Relaxed structures from a DFT study of these cases:
- SiH2I2 adsorbed on amorphous SiO2 with 4.1 OH per nm²
- the reaction O-H* + SiH2I2 → O-SiH2I* + HI on amorphous SiO2 with 4.1 OH per nm²
- the reaction O-H* + SiH2I2 → O-SiHI2* + H2 on amorphous SiO2 with 4.1 OH per nm²

They can include metastable forms and reference structures, such as a clean host or a free molecule. Learned potentials proposed many of the starting structures, and made any amorphous part.

A slab (H12I2O60Si30), relaxed in r2SCAN+rVV10 with the first 34 atoms held:
104
Lattice="12.0481 0 0 -0.1842 12.0409 0 0 0 30" pbc="T T F"
H 6.495 8.504 6
H 1.397 2.37 6.221
H 5.891 4.253 6.189
H 11.44 11.547 6.236
O 0.269 11.59 6.618
O 0.771 2.226 6.933
O 8.161 3.645 7.092
H 10.634 4.226 7.212
Si 6.606 3.958 7.436
Si 6.571 8.685 7.449
Si 0.771 0.764 7.654
O 7.192 10.182 7.744
H 2.94 4.14 7.884
Si 9.444 3.98 8.027
O 5.941 2.668 8.148
O 7.549 7.546 8.092
O 5.076 8.57 8.086
O 2.237 0.405 8.21
O 6.488 5.182 8.481
O 9.145 0.083 8.704
O 11.695 0.874 8.784
O 9.067 5.368 8.81
O 3.884 10.753 8.875
O 9.703 2.679 8.951
Si 7.654 6.183 8.968
Si 7.948 10.878 9
Si 3.326 0.06 9.346
Si 10.2 1.178 9.301
Si 4.285 9.267 9.312
O 8.806 9.659 9.647
O 2.968 8.441 9.835
O 6.863 11.426 10.101
O 5.329 9.28 10.562
O 2.308 11.819 10.685
Si 3.024 4.283 9.325
O 3.029 5.881 9.453
O 4.473 1.162 9.659
Si 5.37 2.51 9.666
O 4.39 3.742 9.994
O 1.813 3.56 10.125
O 7.334 6.408 10.544
Si 2.856 7.014 10.555
O 6.547 2.621 10.785
O 10.349 1.089 10.901
O 1.395 6.777 11.229
Si 9.181 9.498 11.217
O 11.75 3.258 11.542
O 10.654 10.045 11.502
Si 1.317 3.284 11.645
O 4.126 7.03 11.576
O 9.028 7.97 11.682
Si 7.084 11.499 11.719
O 9.061 3.183 11.75
Si 10.463 2.356 11.914
Si 4.971 8.391 11.916
Si 7.625 2.445 11.985
Si 7.698 7.091 11.954
Si 1.993 0.268 12.137
O 7.958 0.868 12.053
O 8.123 10.335 12.1
O 1.973 1.904 12.218
O 0.305 11.808 12.354
O 6.411 7.941 12.506
O 1.745 4.56 12.588
Si 1.167 6.087 12.678
O 5.829 11.37 12.738
Si 11.387 10.619 12.821
O 4.014 9.232 12.903
O 8.087 6.082 13.164
O 11.705 6.022 13.283
O 2.71 11.566 13.256
O 10.718 1.836 13.408
O 0.163 9.344 13.387
O 7.134 2.842 13.475
O 1.89 7.161 13.677
O 10.34 11.259 13.889
Si 3.343 10.253 13.975
Si 1.084 8.427 14.349
Si 5.903 11.397 14.402
Si 10.268 0.719 14.495
H 7.377 9.686 14.605
Si 8.46 6.526 14.677
O 8.429 8.158 14.749
O 8.74 1.083 14.843
Si 7.376 1.963 14.846
O 6.184 0.872 14.939
Si 11.482 6.186 14.907
O 2.247 9.429 14.87
O 4.508 10.776 14.944
I 4.266 4.758 14.966
O 7.159 10.563 14.952
O 9.9 6.022 15.181
O 0.029 7.664 15.349
H 9.095 8.603 15.284
H 5.508 7.681 15.551
O 0.145 5.004 15.749
O 7.327 5.892 15.667
O 11.213 0.782 15.806
H 7.408 3.9 15.967
H 1.081 5.074 15.952
Si 5.788 6.32 16.046
O 7.374 2.949 16.116
H 11.161 1.565 16.358
I 5.555 6.262 18.455
